Relaxed structures from a DFT study of one Xe atom in hydrogenated amorphous carbon (a-C:H) with 36% H (modelled as C96H54)

They can include metastable forms, forms that only their symmetry keeps from distorting, and reference structures, such as a clean host or a free molecule. Many lattices were held, and may come from another functional. Learned potentials proposed many of the starting structures, and made any amorphous part.

A cell of the film with one added Xe (96 C, 54 H and 1 Xe atoms), relaxed in r2SCAN+rVV10:
151
Lattice="10.3738 -0.4074 0.0227 -0.4017 10.5563 0.1752 0.0237 0.1785 10.1646" pbc="T T T"
C 5.76 2.325 0.222
C 5.976 4.829 0.241
C 5.148 7.222 0.182
C 3.735 9.312 0.318
H 1.239 9.361 0.294
C 4.983 3.69 0.377
C 3.382 1.402 0.528
C 4.942 1.045 0.625
H 9.66 6.041 0.654
C 0.781 2.2 0.793
H 6.651 2.396 0.847
C 6.181 6.217 0.82
H 7.146 8.955 0.827
H 10.135 2.173 0.881
H 2.819 0.608 1.034
H 2.108 6.357 0.983
C 8.721 6.481 0.99
H 3.014 9.675 1.048
C 3.179 6.234 1.125
C 3.061 2.646 1.241
C 4.545 8.322 1.151
H 0.78 1.233 1.314
H 1.333 7.92 1.292
C 1.815 3.072 1.432
C 4.089 3.639 1.55
H 1.099 5.093 1.942
C 6.883 8.967 1.888
C 5.317 0.323 1.984
C 3.317 4.901 1.983
H 7.246 1.2 2.083
C 3.732 7.368 2.087
C 5.399 9.305 2.064
C 1.854 4.36 2.245
C 8.592 7.057 2.195
C 1.48 8.287 2.293
H -0.231 9.543 2.261
H 7.534 9.709 2.346
H 4.718 3.294 2.378
C 6.183 6.448 2.355
H 4.407 0.277 2.604
C 7.22 7.609 2.594
C 6.413 1.021 2.764
H 6.618 5.564 2.847
C 2.64 8.025 2.909
C 0.259 8.828 2.935
H 9.478 4.533 2.962
C 4.739 6.663 3.052
C 9.748 7.196 3.104
H 5.184 9.023 3.098
H 8.12 3.188 3.287
C 3.997 5.279 3.329
Xe 9.516 0.81 3.441
H 6.79 0.265 3.47
H 4.848 4.617 3.526
C 6.27 2.207 3.675
H 7.253 7.836 3.668
C 1.806 4.152 3.767
H 2.082 3.092 3.932
C -0.131 6.654 3.878
C 7.286 3.043 3.956
C 9.792 4.854 3.963
H 0.93 10.525 4.05
C 0.606 9.493 4.246
H -0.009 3.324 4.337
C 2.77 8.311 4.349
H 4.411 2.995 4.43
C 2.958 4.915 4.398
C 4.935 7.287 4.402
C 0.463 4.295 4.495
H 0.745 6.889 4.481
H 8.907 4.777 4.591
C 5.221 2.323 4.731
H 4.734 1.367 4.942
H 5.866 7.055 4.92
H -0.278 9.562 4.882
C 1.74 8.929 5.001
C 3.954 7.923 5.07
C 7.294 3.535 5.389
H 9.004 2.253 5.482
H 7.243 4.627 5.507
H 5.541 10.354 5.605
C 3.083 4.713 5.737
H 5.051 5.488 5.795
H 8.78 6.751 5.829
C 6.025 2.87 5.94
C 0.635 4.3 5.983
C 6.687 0.279 6.053
H 3.665 10.375 6.073
C 8.52 2.916 6.193
H 7.742 9.263 6.174
C 1.842 9.394 6.363
H 9.659 0.75 6.548
C 1.903 4.25 6.538
C 4.382 4.968 6.483
C 4.065 8.323 6.527
C 7.446 10.248 6.534
H 3.777 2.062 6.55
C 6.494 1.598 6.74
H 5.129 8.555 6.705
C 9.719 3.783 6.822
C 8.525 6.3 6.784
H -0.219 9.488 6.83
C 3.272 9.615 6.766
C 5.156 3.676 6.954
C 0.791 9.733 7.147
C 8.762 0.561 7.166
H 2.474 1.173 7.266
C 7.918 1.909 7.255
C 9.104 5.076 7.334
C 4.295 2.503 7.396
C 4.068 5.896 7.635
C 3.717 7.305 7.593
H 7.051 7.699 7.585
C 7.619 6.778 7.67
C 5.465 1.594 7.927
C 2.076 3.653 7.894
H 9.788 1.996 7.951
C 2.65 0.633 8.196
C 9.986 3.031 8.15
C 3.369 10.143 8.173
C 5.705 3.9 8.385
C 9.299 -0.058 8.482
C 5 0.296 8.501
C 3.344 3.004 8.485
H 8.948 9.411 8.494
C 1.019 10.328 8.52
C 0.985 3.247 8.575
C 8.63 4.886 8.586
C 7.73 2.402 8.702
C 3.376 7.691 8.85
C 6.222 2.556 8.908
C 4.025 5.477 8.921
C 7.585 5.913 8.909
C 0.36 0.658 9.048
C 8.812 3.488 9.07
C 6.431 4.988 9.125
C 4.343 4.043 9.173
C 2.997 9.05 9.236
H 8.546 0.029 9.273
C 2.729 1.762 9.273
H 0.909 8.268 9.278
H 8.011 1.581 9.365
C 1.46 9.201 9.448
C 1.177 2.063 9.48
H 5.637 7.866 9.472
C 4.985 0.106 9.824
C 3.849 6.639 9.878
H 7.522 7.778 9.921
H 0.239 0.212 10.041
H 9.023 3.442 10.142
C 7.578 6.734 10.243

A cell of the film with one added Xe (96 C, 54 H and 1 Xe atoms), relaxed in r2SCAN+rVV10:
151
Lattice="10.5787 -0.1327 0.0461 -0.1333 10.3757 0.0288 0.0463 0.0286 10.0844" pbc="T T T"
C 0.399 3.846 0.101
C 8.752 4.65 0.12
C 3.678 1.158 0.168
C 4.01 6.931 0.165
H 6.396 7.82 0.324
H 4.918 6.356 0.364
C 1.502 6.773 0.45
C 10.249 0.982 0.46
H 5.622 3.444 0.482
C 2.925 3.504 0.489
C 8.551 9.301 0.516
C 8.017 2.435 0.649
C 1.489 2.989 0.579
C 2.814 6.018 0.606
C 0.022 6.339 0.616
C 1.26 1.643 0.696
H 5.632 0.582 0.775
C 10.128 4.765 0.815
C 2.523 0.849 0.9
H 7.166 1.799 0.912
C 7.663 3.892 0.861
C 4.054 8.283 0.904
C 2.62 8.8 0.907
C 9.66 9.985 0.92
H 8.397 8.359 1.039
H 0.628 8.53 1.049
C 9.277 1.889 1.331
C 1.494 7.951 1.375
H 4.556 4.487 1.499
H 3.002 5.744 1.624
H 10.196 6.689 1.561
C 2.433 10.016 1.742
H 9.836 2.706 1.758
H 4.518 2.767 1.788
C 3.908 3.672 1.813
H 10.177 9.6 1.794
H 7.51 4.229 1.895
H 10.03 4.563 1.891
H 4.531 8.246 1.887
H 8.966 1.289 2.195
H 9.059 8.399 2.663
H 1.282 5.429 2.777
C 1.277 7.667 2.877
H 0.213 7.755 3.079
C 2.287 9.897 3.09
C 1.769 6.319 3.158
C 3.699 3.88 3.301
H 7.3 6.441 3.331
H 6.556 8.034 3.275
H 2.341 0.431 3.648
C 8.673 8.102 3.621
Xe 0.992 2.777 3.709
C 2.954 6.299 3.759
C 7.34 7.448 3.781
H 3.913 2.973 3.869
H 4.212 8.091 3.918
C 2.046 8.584 3.853
C 3.518 4.964 4.069
C 3.281 7.701 4.349
H 9.131 2.782 4.358
H 9.277 5.383 4.362
H 5.235 6.111 4.583
C 9.257 8.394 4.785
H 7.657 3.284 5.116
H 5.598 8.911 5.102
C 10.376 9.293 5.113
C 8.756 3.332 5.217
C 1.214 8.897 5.197
C 9.15 4.799 5.274
H 1.592 5.393 5.265
C 7.149 7.412 5.312
H 0.583 6.845 5.415
C 3.667 4.997 5.573
C 4.941 5.919 5.62
H 7.084 6.376 5.623
C 10.096 0.003 5.817
C 3.467 7.788 5.948
C 8.415 7.969 5.945
C 5.959 8.207 5.865
H 4.616 3.043 6.042
H 5.735 5.304 6.024
C 2.091 9.801 6.014
C 2.304 5.499 6.071
C 1.005 7.565 6.12
C 0.476 1.12 6.226
C 1.777 0.743 6.34
C 4.857 7.252 6.339
C 8.735 0.101 6.386
C 4.022 3.861 6.442
C 3.246 9.204 6.415
H 5.619 0.485 6.52
H 0.719 3.247 6.457
C 9.158 5.332 6.512
C 9.126 2.754 6.596
C 2.359 6.912 6.618
C 7.91 9.307 6.628
H 2.504 1.469 6.705
H 6.683 3.926 6.677
H 7.303 1.613 6.795
C 0.027 2.465 6.788
H 1.904 4.851 6.85
C 9.165 6.892 6.876
C 8.352 1.453 7.021
C 6.464 9.03 7.098
H 5.784 2.245 7.179
C 10.507 7.606 7.246
H 10.248 8.67 7.306
C 5.467 10.195 7.423
C 8.712 4.11 7.464
C 7.194 4.182 7.604
C 3.997 9.75 7.581
H 3.622 0.308 7.822
C 3.82 3.975 7.783
H 6.944 5.218 7.836
H 8.604 6.886 7.8
C 5.19 7.064 7.874
H 5.466 6.022 8.029
C 2.752 6.652 8.17
C 5.682 2.228 8.261
C 0.254 2.289 8.293
H 7.267 7.401 8.271
C 6.362 7.996 8.255
H 1.307 2.041 8.437
C 3.094 5.074 8.528
H 10.29 0.066 8.583
C 8.481 1.316 8.587
C 4.356 2.862 8.596
C 0.348 7.371 8.568
C 5.921 0.739 8.684
C 3.996 7.347 8.704
C 6.791 3.248 8.767
C 3.791 8.852 8.807
C 9.086 3.814 8.923
C 7.382 0.402 9.041
C 9.985 1.04 8.984
C 10.454 3.345 9.1
C 1.719 7.385 9.102
H 1.731 9.665 9.117
C 8.122 2.61 9.212
H 9.004 7.039 9.448
C 2.382 8.844 9.429
C 10.061 6.883 9.552
C 3.717 2.515 9.738
C 6.265 8.644 9.671
C 7.43 9.639 9.767
C 2.949 4.85 9.851
H 6.12 5.033 9.887
C 4.799 9.208 9.941
C 5.019 0.355 10.015
H 8.367 5.648 9.989
C 6.457 4.01 10.07

A cell of the film with one added Xe (96 C, 54 H and 1 Xe atoms), relaxed in r2SCAN+rVV10:
151
Lattice="10.5787 -0.1327 0.0461 -0.1333 10.3757 0.0288 0.0463 0.0286 10.0844" pbc="T T T"
C 0.42 3.864 0.123
C 8.788 4.684 0.081
C 3.699 1.172 0.182
C 4.047 6.946 0.175
H 6.436 7.843 0.318
H 5.617 3.565 0.433
H 4.951 6.365 0.374
C 10.275 1.011 0.492
C 2.943 3.52 0.516
C 1.535 6.795 0.46
C 8.573 9.331 0.527
C 8.049 2.481 0.634
C 1.502 3.019 0.648
C 2.847 6.041 0.624
C 0.053 6.366 0.627
H 5.662 0.602 0.756
C 1.28 1.674 0.777
C 7.688 3.942 0.821
C 10.146 4.794 0.808
C 2.548 0.868 0.927
H 7.193 1.849 0.885
C 4.098 8.302 0.907
C 2.665 8.818 0.919
C 9.677 10.015 0.948
H 8.408 8.392 1.052
H 0.671 8.562 1.051
C 9.297 1.926 1.351
C 1.531 7.974 1.381
H 4.51 4.5 1.647
H 3.029 5.78 1.647
H 10.234 6.707 1.578
H 9.867 2.719 1.821
H 7.528 4.294 1.849
H 10.183 9.626 1.827
C 2.464 10.031 1.756
H 4.474 2.777 1.867
C 3.838 3.667 1.862
H 10.019 4.588 1.882
H 4.585 8.271 1.887
H 8.952 1.312 2.192
H 9.069 8.38 2.667
H 1.228 5.436 2.824
C 1.29 7.689 2.878
H 0.229 7.81 3.066
C 2.288 9.919 3.1
C 1.738 6.329 3.176
C 3.456 3.807 3.329
H 6.582 7.924 3.276
H 7.396 6.368 3.384
H 2.273 0.463 3.639
Xe 6.197 1.035 3.64
C 8.697 8.086 3.633
C 2.925 6.279 3.776
C 7.387 7.388 3.804
H 3.539 2.869 3.883
H 4.227 8.052 3.906
C 2.067 8.592 3.858
C 3.407 4.911 4.104
C 3.291 7.686 4.349
H 9.573 5.444 4.393
H 9.879 2.865 4.462
H 5.201 6.068 4.566
H 8.165 3.177 4.697
C 9.286 8.397 4.79
C 9.158 3.343 5.142
H 5.628 8.862 5.081
C 10.407 9.303 5.109
C 1.246 8.907 5.198
C 9.391 4.837 5.28
H 1.553 5.399 5.322
C 7.188 7.383 5.334
H 0.605 6.875 5.437
C 3.619 4.974 5.596
C 4.923 5.885 5.609
H 7.124 6.352 5.671
C 10.141 0.021 5.806
C 5.988 8.182 5.86
H 5.712 5.254 6.002
C 3.49 7.782 5.951
C 8.45 7.971 5.956
C 2.14 9.814 5.988
H 4.575 3.028 6.052
C 2.282 5.508 6.114
C 1.032 7.594 6.137
C 0.54 1.144 6.188
C 1.844 0.771 6.273
C 4.877 7.23 6.335
C 8.78 0.116 6.379
C 3.284 9.206 6.405
H 5.646 0.492 6.517
H 0.828 3.244 6.467
C 3.993 3.848 6.465
C 9.248 5.353 6.516
H 2.573 1.497 6.634
C 9.254 2.776 6.578
H 6.795 3.837 6.585
C 2.376 6.926 6.636
C 7.943 9.321 6.62
H 7.377 1.675 6.759
C 0.127 2.471 6.809
H 1.885 4.88 6.91
C 9.206 6.908 6.893
C 8.422 1.484 6.992
C 6.491 9.033 7.085
H 5.782 2.256 7.169
C -0.04 7.773 7.217
H 10.271 8.702 7.319
C 8.784 4.119 7.428
C 5.497 10.201 7.415
C 7.255 4.156 7.524
C 4.03 9.756 7.574
H 6.962 5.194 7.689
H 3.65 0.314 7.81
C 3.828 3.981 7.807
H 8.641 6.888 7.814
C 5.221 7.061 7.875
H 5.503 6.021 8.041
C 2.78 6.667 8.186
C 6.393 8.004 8.248
C 5.706 2.243 8.254
C 0.328 2.294 8.314
H 7.299 7.41 8.265
H 1.376 2.04 8.49
H 10.334 0.076 8.615
C 8.528 1.342 8.573
C 4.379 2.875 8.616
C 3.115 5.087 8.553
C 0.381 7.407 8.585
C 5.952 0.753 8.672
C 6.832 3.266 8.728
C 4.03 7.355 8.71
C 3.827 8.861 8.807
C 9.137 3.831 8.899
C 7.421 0.425 9.023
C 10.033 1.059 9
C 10.506 3.359 9.106
C 1.753 7.406 9.115
H 1.773 9.685 9.128
C 8.165 2.637 9.193
C 2.423 8.861 9.438
H 9.039 7.111 9.478
C 10.094 6.932 9.573
C 6.301 8.663 9.662
C 3.738 2.53 9.759
H 6.21 5.105 9.799
C 7.465 9.664 9.757
C 2.975 4.868 9.878
H 8.414 5.679 9.926
C 4.836 9.223 9.935
C 5.047 0.369 10.004
C 6.493 4.071 10.015
